Relaxed point defects in GaIn4Na5Mg10Te20 (I-4)

Each is one defect in a periodic cell, named by the atoms that it adds and removes. Nearby atoms may have rearranged, and its site needn't be the most stable one. Unless it was free, the lattice is the bulk crystal's, which may come from another functional.

One Te vacancy (Ga2In8Mg20Na10Te39, charge +2), relaxed in r2SCAN+rVV10:
79
Lattice="0 0 12.3506 15.0519 0 0 0 15.0519 0" pbc="T T T"
Na 7.499 7.444 0.002
Na 4.462 1.56 0.064
Na 1.6 10.552 0.135
Na 10.448 13.506 0.312
Te 2.003 0.732 1.497
Te 13.04 14.356 1.545
Te 6.848 2.509 1.58
Te 11.207 3.73 1.616
Te 0.833 5.321 1.567
Te 5.115 6.765 1.599
Te 9.916 8.175 1.579
Te 14.2 9.7 1.621
Te 4.111 11.388 1.722
Mg 12.165 1.524 3.004
Mg 1.459 3.027 3.022
Mg 13.655 12.045 3
Mg 2.965 13.666 2.982
Mg 10.575 5.956 3.149
Mg -0.001 7.489 3.116
Mg 4.527 8.956 3.137
Mg 6.001 4.66 3.157
Mg 7.335 0.724 3.555
Mg 9.308 9.783 3.672
Te 9.908 0.564 4.406
Te 11.28 11.492 4.429
Te 3.777 3.601 4.484
Te 0.856 12.682 4.505
Te 5.189 14.411 4.525
Te 14.278 2.412 4.563
Te 8.222 5.487 4.648
Te 12.833 6.677 4.623
Te 2.213 8.416 4.583
Te 6.795 9.536 4.71
Na 9.211 3.027 6.099
Na 2.975 5.958 6.146
Na 14.992 15.03 6.114
In 4.437 1.504 6.196
In 13.565 4.519 6.241
Ga 7.502 7.473 6.204
Na 12.168 9.151 6.2
In 1.51 10.573 6.212
Na 5.964 12.032 6.162
In 10.527 13.54 6.196
Te 9.605 8.226 7.594
Te 6.719 2.194 7.659
Te 5.47 6.753 7.663
Te 2.285 0.81 7.792
Te 8.355 12.821 7.754
Te 12.664 14.252 7.818
Te 11.455 3.749 7.895
Te 0.649 5.231 7.877
Te 14.446 9.924 7.907
Te 3.638 11.289 7.871
Mg 4.504 8.928 9.113
Mg 9.102 10.519 9.131
Mg 7.582 0.027 9.189
Mg 6.064 4.465 9.177
Mg 10.524 6.055 9.152
Mg 1.469 2.996 9.336
Mg 0.027 7.57 9.274
Mg 2.88 13.599 9.269
Mg 12.026 1.435 9.37
Mg 13.516 12.103 9.402
Te 8.336 5.15 10.637
Te 12.717 6.947 10.631
Te 6.787 9.778 10.58
Te 3.763 3.885 10.664
Te 2.343 8.216 10.717
Te 5.282 14.282 10.652
Te 9.709 0.765 10.842
Te 14.35 2.007 10.823
Te 11.224 11.23 10.81
Te 0.688 12.973 10.895
In 5.532 11.839 11.804
Na 13.521 4.539 12.228
In 9.08 3.058 12.316
In 2.991 6.013 12.299
In 12.062 9.035 12.332
Ga 15.039 15.045 12.339

One Te vacancy (Ga2In8Mg20Na10Te39, charge -2), relaxed in r2SCAN+rVV10:
79
Lattice="0 0 12.3506 15.0519 0 0 0 15.0519 0" pbc="T T T"
Na 10.406 13.567 0.027
Te 2.162 0.651 1.449
Te 13.072 14.302 1.406
Te 14.25 9.724 1.54
Te 6.794 2.223 1.612
Te 11.098 3.67 1.608
Te 0.857 5.318 1.572
Te 5.192 6.732 1.637
Te 9.887 8.291 1.619
Te 8.086 12.693 1.703
Te 3.839 11.2 1.801
Mg 1.528 2.955 2.946
Mg 12.128 1.418 2.958
Mg 13.598 12.035 3.009
Mg 6.032 4.493 3.088
Mg 10.486 5.988 3.093
Mg -0.002 7.524 3.097
Mg 9.033 10.535 3.112
Mg 2.962 13.474 3.062
Mg 7.583 14.991 3.11
Mg 4.459 8.953 3.219
Te 9.945 0.611 4.507
Te 14.3 2.334 4.487
Te 3.735 3.71 4.485
Te 11.332 11.367 4.517
Te 5.17 14.498 4.509
Te 12.809 6.622 4.564
Te 6.864 9.492 4.627
Te 0.728 12.737 4.604
Te 8.209 5.433 4.654
Te 2.141 8.337 4.696
Na 6.013 12.033 6.028
In 4.467 1.593 6.158
Na 9.112 2.969 6.155
In 13.551 4.448 6.177
Ga 7.55 7.502 6.179
In 1.527 10.608 6.246
In 10.554 13.493 6.191
Na 15.032 0.038 6.308
Na 3.041 5.988 6.317
Na 12.057 9.029 6.274
Te 6.667 2.278 7.722
Te 5.525 6.885 7.747
Te 9.543 8.222 7.75
Te 3.695 11.342 7.839
Te 8.345 12.858 7.758
Te 2.417 0.779 7.854
Te 11.438 3.743 7.886
Te 0.613 5.159 7.873
Te 14.441 9.875 7.914
Te 12.661 14.24 7.898
Mg 6.03 4.537 9.224
Mg 10.466 6.015 9.234
Mg 6.801 14.844 9.176
Mg 0.032 7.522 9.285
Mg 4.693 9.14 9.25
Mg 8.897 10.567 9.269
Mg 3.882 13.809 9.32
Mg 11.913 1.402 9.418
Mg 1.497 2.935 9.355
Mg 13.698 12.122 9.427
Te 9.417 0.791 10.601
Te 2.417 8.101 10.635
Te 12.719 6.9 10.676
Te 11.321 11.187 10.681
Te 0.997 13.118 10.672
Te 14.327 1.99 10.837
Te 3.79 3.767 10.772
Te 8.276 5.2 10.779
Te 6.632 10.293 10.826
Na 4.707 0.98 12.004
Na 7.443 7.776 12.224
Na 1.632 10.584 12.238
In 8.936 2.931 12.306
Na 13.494 4.489 12.309
In 3.074 5.979 12.338
In 12.019 9.054 12.333
In 5.608 12.793 12.317
Ga 0.124 14.985 12.281

One Te vacancy (Ga2In8Mg20Na10Te39, charge +1, atomic moments summing to 0.5 μB), relaxed in r2SCAN+rVV10:
79
Lattice="0 0 12.3506 15.0519 0 0 0 15.0519 0" pbc="T T T"
Na 7.471 7.471 0.027
Na 4.435 1.525 0.08
Na 1.808 10.62 0.322
Na 10.33 13.46 0.37
Te 1.983 0.691 1.549
Te 0.825 5.322 1.544
Te 13.013 14.334 1.492
Te 6.842 2.513 1.576
Te 11.215 3.716 1.594
Te 5.086 6.795 1.639
Te 9.939 8.173 1.576
Te 14.245 9.715 1.588
Te 4.41 11.484 1.876
Mg 12.17 1.503 2.976
Mg 1.454 3.027 3.009
Mg 13.641 12.043 2.983
Mg 2.952 13.567 2.995
Mg 5.99 4.667 3.148
Mg 10.582 5.944 3.128
Mg 15.043 7.491 3.103
Mg 4.444 9.019 3.144
Mg 7.307 0.703 3.543
Mg 9.251 9.77 3.661
Te 9.9 0.555 4.375
Te 11.224 11.515 4.359
Te 3.767 3.613 4.475
Te 0.805 12.68 4.535
Te 14.265 2.424 4.557
Te 8.232 5.477 4.619
Te 12.833 6.667 4.616
Te 2.173 8.391 4.625
Te 5.158 14.432 4.555
Te 6.763 9.493 4.73
Na 15.001 0.003 6.12
Na 9.244 3.025 6.053
Na 12.181 9.194 6.119
Na 5.944 12.018 6.15
In 4.449 1.53 6.208
Na 2.976 5.944 6.171
Ga 7.514 7.45 6.206
In 1.502 10.577 6.236
In 10.513 13.535 6.19
In 13.565 4.526 6.259
Te 9.645 8.222 7.548
Te 6.759 2.218 7.629
Te 5.478 6.713 7.648
Te 8.353 12.816 7.747
Te 2.284 0.835 7.786
Te 12.67 14.241 7.809
Te 11.452 3.749 7.91
Te 0.641 5.247 7.912
Te 14.417 9.926 7.91
Te 3.627 11.28 7.891
Mg 4.643 8.922 9.146
Mg 9.084 10.493 9.135
Mg 7.542 0.024 9.193
Mg 6.088 4.454 9.183
Mg 10.524 6.075 9.152
Mg 1.495 3.003 9.348
Mg 0.059 7.611 9.311
Mg 3.008 13.678 9.312
Mg 12.033 1.419 9.376
Mg 13.558 12.116 9.433
Te 12.724 6.968 10.633
Te 6.853 9.785 10.616
Te 3.782 3.892 10.688
Te 8.345 5.169 10.661
Te 2.389 8.272 10.733
Te 5.35 14.316 10.709
Te 9.715 0.748 10.835
Te 14.371 1.985 10.816
Te 11.235 11.259 10.8
Te 0.764 12.954 10.904
In 4.861 11.617 11.403
Na 13.521 4.532 12.19
In 9.077 3.039 12.301
In 3 6.045 12.293
In 12.071 9.073 12.323
Ga 0.011 15.015 12.332

One Te vacancy (Ga2In8Mg20Na10Te39, charge -1, atomic moments summing to 0.3 μB), relaxed in r2SCAN+rVV10:
79
Lattice="0 0 12.3506 15.0519 0 0 0 15.0519 0" pbc="T T T"
In 9.011 3.049 0.044
In 3.045 6.016 0.032
In 11.969 9.041 -0.001
Ga 0.062 15.048 0.002
Na 1.552 10.495 0.101
Na 10.525 13.509 0.248
Te 2.209 0.659 1.38
Te 4.027 11.436 1.44
Te 7.874 12.8 1.387
Te 6.756 2.283 1.52
Te 9.824 8.34 1.65
Te 14.134 9.721 1.642
Te 13.084 14.437 1.557
Te 11.153 3.79 1.692
Te 0.895 5.249 1.661
Te 5.155 6.755 1.697
Mg 8.832 10.673 2.931
Mg 1.598 2.884 3.037
Mg 4.509 9.193 3.001
Mg 13.565 12.098 3.048
Mg 2.997 13.468 2.962
Mg 7.505 15.016 2.97
Mg 12.104 1.534 3.084
Mg 5.981 4.476 3.128
Mg 0.009 7.505 3.097
Mg 10.481 6.072 3.17
Te 11.146 11.514 4.367
Te 9.796 0.71 4.458
Te 2.221 8.482 4.52
Te 5.21 14.381 4.506
Te 14.361 2.274 4.59
Te 12.857 6.622 4.59
Te 6.817 9.569 4.609
Te 0.768 12.783 4.563
Te 3.815 3.512 4.673
Te 8.18 5.421 4.658
Na 11.989 9.139 6.043
Na 3.032 6.049 6.12
Ga 7.505 7.515 6.121
In 10.479 13.608 6.104
In 13.619 4.453 6.187
In 1.461 10.611 6.177
Na 5.981 12.006 6.181
In 4.611 1.354 6.323
Na 8.993 2.977 6.284
Na 0.19 0.018 6.465
Te 9.572 8.189 7.624
Te 5.505 6.796 7.687
Te 11.468 3.751 7.836
Te 14.366 9.836 7.81
Te 8.382 12.852 7.791
Te 12.652 14.245 7.765
Te 0.699 5.166 7.856
Te 3.597 11.247 7.867
Te 6.725 2.011 8.058
Te 2.619 0.603 8.177
Mg 6.097 4.5 9.23
Mg 10.517 6.03 9.185
Mg 4.589 8.993 9.204
Mg 8.946 10.475 9.167
Mg 12.107 1.455 9.321
Mg 0.01 7.518 9.257
Mg 13.453 12.045 9.306
Mg 1.604 2.95 9.362
Mg 7.592 14.803 9.65
Mg 3.097 13.281 9.734
Te 6.633 10.164 10.645
Te 8.337 5.223 10.749
Te 12.721 6.908 10.689
Te 2.338 8.135 10.696
Te 11.205 11.182 10.726
Te 14.428 2.024 10.812
Te 3.83 3.878 10.768
Te 9.862 0.872 10.863
Te 0.56 12.923 10.886
In 5.709 12.828 11.478
Na 4.675 1.113 11.833
Na 13.536 4.496 12.319
Na 7.411 7.731 12.258

One Mg vacancy (Ga2In8Mg19Na10Te40, charge -2), relaxed in r2SCAN+rVV10:
79
Lattice="0 0 12.3506 15.0519 0 0 0 15.0519 0" pbc="T T T"
Ga 0.009 0.022 0.007
In 6.023 12.016 0.003
Na 10.522 13.535 0.039
In 8.94 2.975 0.116
In 3.118 6.085 0.092
Na 4.646 1.641 0.21
Na 7.374 7.405 0.161
Te 2.037 0.704 1.51
Te 13.016 14.386 1.526
Te 11.181 3.782 1.639
Te 0.835 5.313 1.567
Te 9.887 8.29 1.638
Te 14.191 9.716 1.599
Te 3.892 11.268 1.65
Te 8.146 12.722 1.675
Te 6.934 2.515 1.9
Te 5.123 6.537 1.877
Mg 7.471 0.07 3.006
Mg 12.059 1.538 3.033
Mg 13.569 12.056 3.016
Mg 3.003 13.564 3.002
Mg 1.537 3.04 3.088
Mg 0.024 7.491 3.097
Mg 4.594 8.931 3.089
Mg 9 10.484 3.139
Mg 10.456 6.011 3.226
Te 3.929 3.578 4.295
Te 9.838 0.625 4.49
Te 14.267 2.371 4.532
Te 8.05 5.555 4.474
Te 11.28 11.418 4.514
Te 0.795 12.684 4.514
Te 5.195 14.389 4.51
Te 12.844 6.669 4.588
Te 2.234 8.38 4.585
Te 6.84 9.608 4.684
Na 8.935 3.134 5.959
Na 3.134 5.845 6.041
In 4.432 1.569 6.063
Ga 7.578 7.475 6.096
Na 0.017 0.01 6.18
In 13.548 4.495 6.197
Na 12.034 9.054 6.23
In 1.525 10.549 6.174
Na 5.993 12.058 6.166
In 10.534 13.566 6.154
Te 6.636 2.204 7.723
Te 5.513 6.839 7.662
Te 9.563 8.197 7.706
Te 2.375 0.8 7.832
Te 11.361 3.75 7.776
Te 0.683 5.192 7.802
Te 8.392 12.838 7.809
Te 12.678 14.269 7.816
Te 14.438 9.866 7.85
Te 3.631 11.299 7.867
Mg 6.046 4.528 9.196
Mg 10.459 5.999 9.214
Mg 0.041 7.51 9.246
Mg 4.575 8.992 9.182
Mg 9.002 10.484 9.217
Mg 7.504 0.037 9.25
Mg 12.024 1.497 9.318
Mg 1.541 2.996 9.348
Mg 13.553 12.082 9.327
Mg 3.007 13.608 9.347
Te 12.724 6.898 10.632
Te 3.773 3.919 10.74
Te 8.304 5.129 10.744
Te 2.356 8.142 10.668
Te 11.295 11.156 10.705
Te 9.717 0.871 10.756
Te 14.364 2.038 10.804
Te 6.748 9.841 10.751
Te 0.681 13.022 10.843
Te 5.314 14.238 10.81
Na 13.518 4.521 12.293
In 12.01 9 12.344
Na 1.534 10.514 12.297

One Mg vacancy (Ga2In8Mg19Na10Te40, charge -1, atomic moments summing to 0.6 μB), relaxed in r2SCAN+rVV10:
79
Lattice="0 0 12.3506 15.0519 0 0 0 15.0519 0" pbc="T T T"
In 6.025 12.012 -0.001
Na 10.533 13.522 0.005
In 8.941 3.022 0.135
In 3.099 5.992 0.128
Na 7.421 7.425 0.149
Na 4.626 1.603 0.2
Te 2.034 0.681 1.5
Te 13.012 14.378 1.507
Te 0.819 5.302 1.601
Te 9.894 8.308 1.638
Te 14.193 9.728 1.582
Te 3.887 11.259 1.637
Te 11.173 3.787 1.669
Te 8.158 12.719 1.656
Te 6.905 2.493 1.902
Te 5.16 6.545 1.903
Mg 7.506 0.044 3.011
Mg 12.078 1.522 3.029
Mg 13.567 12.06 3.016
Mg 2.983 13.541 3.002
Mg 1.51 2.993 3.053
Mg 0 7.515 3.099
Mg 4.549 8.959 3.129
Mg 9.023 10.503 3.14
Mg 10.473 6.046 3.205
Te 3.894 3.638 4.3
Te 9.855 0.612 4.482
Te 14.274 2.363 4.545
Te 8.041 5.545 4.476
Te 11.292 11.413 4.53
Te 0.785 12.687 4.531
Te 5.2 14.392 4.475
Te 12.838 6.675 4.599
Te 2.207 8.391 4.594
Te 6.833 9.615 4.654
In 4.51 1.569 6.028
Na 8.95 3.088 5.955
Na 3.091 5.9 6.072
Ga 7.518 7.505 6.087
Na 0.007 0.001 6.211
In 13.55 4.497 6.195
In 1.52 10.563 6.198
Na 5.992 12.062 6.167
In 10.537 13.557 6.166
Na 12.065 9.06 6.257
Te 6.66 2.221 7.723
Te 5.489 6.84 7.662
Te 9.547 8.172 7.657
Te 2.416 0.839 7.776
Te 11.354 3.754 7.763
Te 0.681 5.189 7.809
Te 8.385 12.841 7.811
Te 12.66 14.279 7.837
Te 14.465 9.847 7.892
Te 3.637 11.294 7.877
Mg 6.048 4.537 9.196
Mg 10.46 5.999 9.2
Mg 4.567 8.993 9.207
Mg 8.99 10.467 9.191
Mg 7.512 0.039 9.262
Mg 12.006 1.511 9.331
Mg 1.544 2.991 9.334
Mg 0.068 7.492 9.289
Mg 13.548 12.081 9.323
Mg 3.021 13.636 9.317
Te 12.721 6.89 10.629
Te 3.789 3.886 10.745
Te 8.299 5.146 10.744
Te 2.394 8.101 10.74
Te 11.284 11.134 10.677
Te 9.698 0.898 10.792
Te 14.367 2.046 10.793
Te 6.749 9.832 10.752
Te 0.688 13.049 10.803
Te 5.32 14.235 10.805
Ga 15.048 0.022 12.337
Na 13.505 4.514 12.295
In 12.02 9 12.327
Na 1.524 10.538 12.267

One Ga vacancy (GaIn8Mg20Na10Te40, charge -3), relaxed in r2SCAN+rVV10:
79
Lattice="0 0 12.3506 15.0519 0 0 0 15.0519 0" pbc="T T T"
In 9.075 2.986 0.018
Na 7.527 7.527 0.001
In 5.975 12.066 0.017
Na 4.368 1.476 0.132
Na 10.678 13.577 0.134
Te 1.939 0.655 1.507
Te 13.116 14.395 1.499
Te 6.884 2.32 1.634
Te 0.862 5.268 1.632
Te 5.142 6.726 1.626
Te 9.911 8.328 1.627
Te 14.195 9.785 1.622
Te 8.165 12.731 1.635
Te 11.182 3.716 1.686
Te 3.869 11.335 1.685
Mg 12.104 1.313 2.992
Mg 1.596 2.842 2.998
Mg 0.001 7.528 3.024
Mg 13.46 12.209 2.991
Mg 2.96 13.739 2.998
Mg 7.528 0.001 3.096
Mg 6.021 4.529 3.135
Mg 10.547 6.03 3.105
Mg 4.505 9.022 3.105
Mg 9.035 10.525 3.136
Te 9.825 0.64 4.538
Te 14.272 2.384 4.503
Te 12.849 6.68 4.545
Te 2.203 8.376 4.547
Te 0.781 12.67 4.498
Te 5.236 14.413 4.545
Te 3.805 3.665 4.578
Te 8.215 5.506 4.629
Te 6.837 9.548 4.625
Te 11.249 11.394 4.576
Na 9.028 3.02 6.132
In 13.567 4.486 6.15
In 1.481 10.571 6.148
Na 6.031 12.028 6.135
Na 0.002 -0.001 6.174
In 4.482 1.487 6.2
Na 3.023 6.031 6.218
Ga 7.526 7.528 6.174
Na 12.033 9.029 6.214
In 10.568 13.569 6.199
Te 5.507 6.836 7.724
Te 9.55 8.215 7.719
Te 6.678 2.205 7.802
Te 11.392 3.804 7.773
Te 0.64 5.231 7.808
Te 14.413 9.821 7.809
Te 3.661 11.244 7.769
Te 8.377 12.848 7.805
Te 12.67 14.272 7.847
Te 2.383 0.781 7.85
Mg 6.032 4.505 9.247
Mg 10.526 6.02 9.213
Mg 4.528 9.031 9.214
Mg 9.023 10.544 9.244
Mg 7.525 0 9.324
Mg 0.001 7.526 9.253
Mg 12.212 1.595 9.356
Mg 1.314 2.955 9.356
Mg 13.738 12.099 9.353
Mg 2.845 13.455 9.351
Te 9.785 0.862 10.719
Te 3.717 3.87 10.666
Te 8.328 5.144 10.724
Te 12.732 6.889 10.714
Te 2.318 8.171 10.717
Te 6.725 9.909 10.723
Te 11.333 11.187 10.664
Te 5.266 14.191 10.719
Te 0.655 13.12 10.84
Te 14.396 1.946 10.851
Na 13.574 4.379 12.222
Na 1.481 10.692 12.214
In 2.984 5.978 12.332
In 12.066 9.078 12.33

One Ga vacancy (GaIn8Mg20Na10Te40, charge -2, atomic moments summing to 0.5 μB), relaxed in r2SCAN+rVV10:
79
Lattice="0 0 12.3506 15.0519 0 0 0 15.0519 0" pbc="T T T"
In 9.06 2.978 0.013
Na 7.527 7.528 0
In 5.992 12.076 0.012
Na 4.237 1.475 0.156
Na 10.82 13.582 0.167
Te 1.772 0.603 1.605
Te 6.841 2.316 1.593
Te 0.826 5.26 1.597
Te 5.134 6.735 1.621
Te 9.918 8.319 1.621
Te 14.226 9.793 1.597
Te 8.21 12.738 1.591
Te 13.292 14.454 1.603
Te 11.183 3.713 1.67
Te 3.872 11.339 1.673
Mg 7.526 0 3.033
Mg 12.129 1.389 3.049
Mg 1.527 2.895 3.048
Mg -0.001 7.526 3.021
Mg 13.524 12.16 3.045
Mg 6.041 4.542 3.108
Mg 10.556 6.032 3.106
Mg 4.496 9.02 3.109
Mg 9.012 10.512 3.107
Mg 2.929 13.663 3.053
Te 9.816 0.649 4.489
Te 3.814 3.652 4.527
Te 11.238 11.404 4.525
Te 5.238 14.408 4.494
Te 14.259 2.429 4.583
Te 8.222 5.508 4.625
Te 12.845 6.707 4.561
Te 2.204 8.346 4.561
Te 6.831 9.546 4.623
Te 0.793 12.625 4.58
Na 9.065 3.036 6.131
Na 5.989 12.017 6.13
In 10.505 13.561 6.148
Na 0.003 0.001 6.175
In 4.545 1.497 6.151
In 13.553 4.547 6.204
Na 3.036 5.99 6.221
Ga 7.526 7.528 6.176
Na 12.017 9.064 6.219
In 1.494 10.507 6.202
Te 5.507 6.833 7.727
Te 9.548 8.219 7.725
Te 2.426 0.796 7.776
Te 6.709 2.204 7.79
Te 11.4 3.813 7.826
Te 0.646 5.246 7.849
Te 14.404 9.807 7.849
Te 3.651 11.238 7.82
Te 8.345 12.847 7.79
Te 12.627 14.257 7.77
Mg 6.036 4.499 9.241
Mg 10.515 6.04 9.243
Mg 4.538 9.014 9.241
Mg 9.021 10.553 9.24
Mg 7.528 -0.001 9.333
Mg 12.169 1.531 9.306
Mg 1.391 2.945 9.294
Mg 0.002 7.527 9.314
Mg 13.662 12.11 9.291
Mg 2.889 13.519 9.303
Te 14.44 1.848 10.74
Te 3.716 3.878 10.677
Te 8.32 5.137 10.729
Te 6.732 9.918 10.727
Te 11.337 11.182 10.679
Te 0.617 13.202 10.735
Te 9.801 0.825 10.755
Te 12.739 6.847 10.754
Te 2.314 8.211 10.755
Te 5.254 14.228 10.752
Na 13.578 4.262 12.194
Na 1.478 10.794 12.198
In 2.975 5.999 12.335
In 12.076 9.059 12.335

One In vacancy (Ga2In7Mg20Na10Te40, charge -3), relaxed in r2SCAN+rVV10:
79
Lattice="0 0 12.3506 15.0519 0 0 0 15.0519 0" pbc="T T T"
In 8.982 2.986 0.006
Na 1.746 10.609 0.047
Ga 0.034 15.012 0.003
Na 10.351 13.45 0.133
Te 2.05 0.631 1.541
Te 14.231 9.753 1.521
Te 12.988 14.343 1.464
Te 11.15 3.75 1.632
Te 0.876 5.334 1.571
Te 4.118 11.341 1.582
Te 7.958 12.646 1.599
Te 6.897 2.283 1.709
Te 5.164 6.783 1.673
Te 9.881 8.351 1.671
Mg 12.076 1.471 2.999
Mg 1.514 2.976 2.973
Mg 13.58 12.052 3.015
Mg 3.026 13.35 2.964
Mg 7.618 14.877 3.029
Mg 6.019 4.547 3.097
Mg 10.498 6.056 3.11
Mg 0.008 7.558 3.066
Mg 4.444 9.166 3.096
Mg 8.998 10.689 3.093
Te 9.894 0.644 4.521
Te 14.275 2.381 4.498
Te 3.755 3.651 4.508
Te 11.325 11.41 4.541
Te 0.772 12.69 4.538
Te 5.19 14.444 4.469
Te 8.207 5.473 4.623
Te 12.841 6.66 4.56
Te 2.179 8.369 4.614
Te 6.851 9.54 4.618
In 4.505 1.483 6.14
Na 9.056 3.018 6.128
Ga 7.518 7.533 6.134
Na 5.998 12.038 6.111
Na 15.038 0.004 6.171
In 13.552 4.494 6.189
Na 3.001 5.994 6.232
Na 12.057 9.059 6.232
In 1.525 10.575 6.209
In 10.535 13.535 6.183
Te 5.495 6.821 7.666
Te 9.575 8.172 7.655
Te 2.356 0.799 7.8
Te 6.671 2.222 7.754
Te 3.632 11.292 7.848
Te 8.395 12.837 7.791
Te 12.691 14.263 7.841
Te 11.425 3.751 7.856
Te 0.616 5.187 7.889
Te 14.423 9.87 7.877
Mg 6.049 4.535 9.194
Mg 10.467 6.028 9.215
Mg 4.76 9.07 9.248
Mg 8.837 10.421 9.25
Mg 0.023 7.557 9.305
Mg 7.33 15.003 9.325
Mg 12.045 1.45 9.375
Mg 1.539 2.957 9.35
Mg 13.55 12.08 9.381
Mg 3.176 13.655 9.393
Te 2.389 8.177 10.636
Te 9.691 0.838 10.733
Te 3.79 3.873 10.748
Te 12.704 6.917 10.678
Te 11.245 11.159 10.66
Te 8.29 5.186 10.759
Te 6.676 10.112 10.783
Te 0.724 13.02 10.8
Te 14.384 2.026 10.851
Te 5.387 13.99 10.855
Na 4.585 1.344 12.291
Na 13.522 4.527 12.298
In 3.076 6.077 12.33
Na 7.463 7.726 12.252
In 11.981 9.069 12.341

One In vacancy (Ga2In7Mg20Na10Te40, charge -2, atomic moments summing to 0.5 μB), relaxed in r2SCAN+rVV10:
79
Lattice="0 0 12.3506 15.0519 0 0 0 15.0519 0" pbc="T T T"
In 8.957 3.023 0.021
In 3.085 6.054 0.002
Na 1.734 10.561 0.112
Na 10.356 13.486 0.186
Te 13.013 14.361 1.442
Te 2.099 0.622 1.518
Te 14.203 9.728 1.514
Te 11.138 3.767 1.626
Te 0.875 5.314 1.57
Te 4.112 11.33 1.631
Te 7.964 12.649 1.645
Te 6.865 2.264 1.693
Te 5.183 6.796 1.668
Te 9.848 8.359 1.659
Mg 12.125 1.502 2.972
Mg 1.557 2.974 2.977
Mg 13.577 12.053 2.964
Mg 3.016 13.357 2.994
Mg 6.02 4.543 3.105
Mg 10.45 6.05 3.117
Mg 15.011 7.523 3.051
Mg 4.424 9.138 3.131
Mg 9.017 10.681 3.122
Mg 7.639 14.9 3.057
Te 9.94 0.675 4.489
Te 14.314 2.372 4.505
Te 11.366 11.376 4.53
Te 0.733 12.717 4.518
Te 5.189 14.494 4.466
Te 3.766 3.681 4.557
Te 12.802 6.65 4.563
Te 2.133 8.335 4.591
Te 6.859 9.495 4.616
Te 8.192 5.441 4.685
Na 6.008 12.038 5.981
In 1.413 10.548 6.125
In 10.649 13.564 6.101
Na 0.074 0.031 6.226
In 4.522 1.506 6.173
Na 9.035 2.967 6.19
In 13.548 4.487 6.182
Ga 7.503 7.521 6.177
Na 3.017 6.03 6.289
Na 12 9.011 6.275
Te 8.434 12.869 7.616
Te 3.594 11.277 7.668
Te 5.498 6.856 7.765
Te 9.513 8.196 7.75
Te 12.729 14.275 7.84
Te 2.435 0.783 7.9
Te 6.655 2.205 7.858
Te 11.42 3.756 7.866
Te 0.615 5.178 7.891
Te 14.392 9.856 7.877
Mg 4.624 9.149 9.174
Mg 8.896 10.579 9.169
Mg 7.465 14.936 9.25
Mg 6.046 4.546 9.283
Mg 10.453 6.013 9.252
Mg 0.016 7.545 9.299
Mg 3.123 13.498 9.318
Mg 12.049 1.455 9.373
Mg 1.547 2.977 9.384
Mg 13.55 12.077 9.377
Te 6.568 10.442 10.641
Te 12.697 6.923 10.677
Te 2.386 8.165 10.65
Te 11.231 11.2 10.684
Te 5.506 13.648 10.712
Te 9.689 0.858 10.752
Te 14.394 2.014 10.849
Te 3.805 3.817 10.819
Te 8.265 5.271 10.839
Te 0.74 12.974 10.822
Na 4.654 1.138 12.248
Na 13.519 4.521 12.292
Na 7.383 7.97 12.254
In 11.956 9.064 12.331
Ga 0.068 15.012 12.344

One interstitial Te atom (Ga2In8Mg20Na10Te41, charge -2), loosely relaxed in r2SCAN+rVV10:
81
Lattice="0 0 12.3506 15.0519 0 0 0 15.0519 0" pbc="T T T"
Na 13.457 4.834 0.107
Ga 0.045 0.278 0.214
Na 10.518 13.564 0.197
Te 5.381 6.575 1.338
Te 3.861 11.268 1.413
Te 11.033 3.674 1.533
Te 9.982 8.298 1.593
Te 14.27 9.696 1.567
Te 13.048 14.367 1.61
Te 2.106 0.827 1.72
Te 6.806 2.284 1.678
Te 0.911 5.396 1.674
Te 8.134 12.657 1.756
Mg 4.945 8.987 2.698
Mg 2.961 13.474 2.942
Mg 12.055 1.51 3.015
Mg 10.279 5.907 3.04
Mg 5.878 4.524 3.143
Mg 13.672 11.991 3.059
Mg 7.498 15.03 3.093
Mg 1.449 3.112 3.17
Mg 9.277 10.468 3.196
Mg 0.131 7.608 3.37
Te 2.774 8.415 4.134
Te 12.671 6.271 4.248
Te 9.843 0.6 4.488
Te 7.011 9.546 4.521
Te 0.901 12.546 4.535
Te 5.128 14.454 4.451
Te 14.253 2.206 4.568
Te 8.071 5.414 4.648
Te 3.681 3.786 4.715
Te 11.472 11.32 4.721
Na 5.988 11.993 5.92
Te 14.638 8.441 6.035
Na 9.009 2.975 6.123
In 13.484 4.404 6.113
Ga 7.514 7.522 6.117
In 1.657 10.265 6.063
In 4.366 1.493 6.154
In 10.584 13.542 6.167
Na 15.019 14.835 6.161
Na 2.721 6.322 6.262
Na 12.356 9.841 7.446
Te 5.465 6.862 7.625
Te 9.615 8.199 7.569
Te 6.599 2.156 7.702
Te 3.748 11.22 7.737
Te 8.34 12.783 7.656
Te 2.29 0.662 7.83
Te 11.353 3.72 7.81
Te 0.529 5.006 7.863
Te 12.632 14.364 7.909
Mg 15.008 7.674 8.826
Te 14.998 10.477 9.015
Mg 5.933 4.505 9.094
Mg 10.475 6.013 9.117
Mg 8.906 10.451 9.113
Mg 4.534 8.988 9.211
Mg 7.488 14.99 9.151
Mg 1.391 2.846 9.344
Mg 2.873 13.393 9.297
Mg 12.028 1.568 9.439
Mg 13.399 12.445 9.791
Te 8.27 5.028 10.544
Te 12.724 6.982 10.46
Te 2.334 7.923 10.533
Te 3.723 3.739 10.628
Te 5.29 14.144 10.628
Te 9.66 0.742 10.72
Te 6.729 9.857 10.706
Te 11.08 11.192 10.747
Te 14.268 2.251 11.024
Te 0.678 13.336 11.085
Na 1.393 10.462 11.901
Na 7.771 7.471 12.143
Na 4.484 1.414 12.335
In 8.901 2.926 12.279
In 3.048 5.906 12.281
In 12.123 9.035 12.259
In 6.06 12.059 12.294
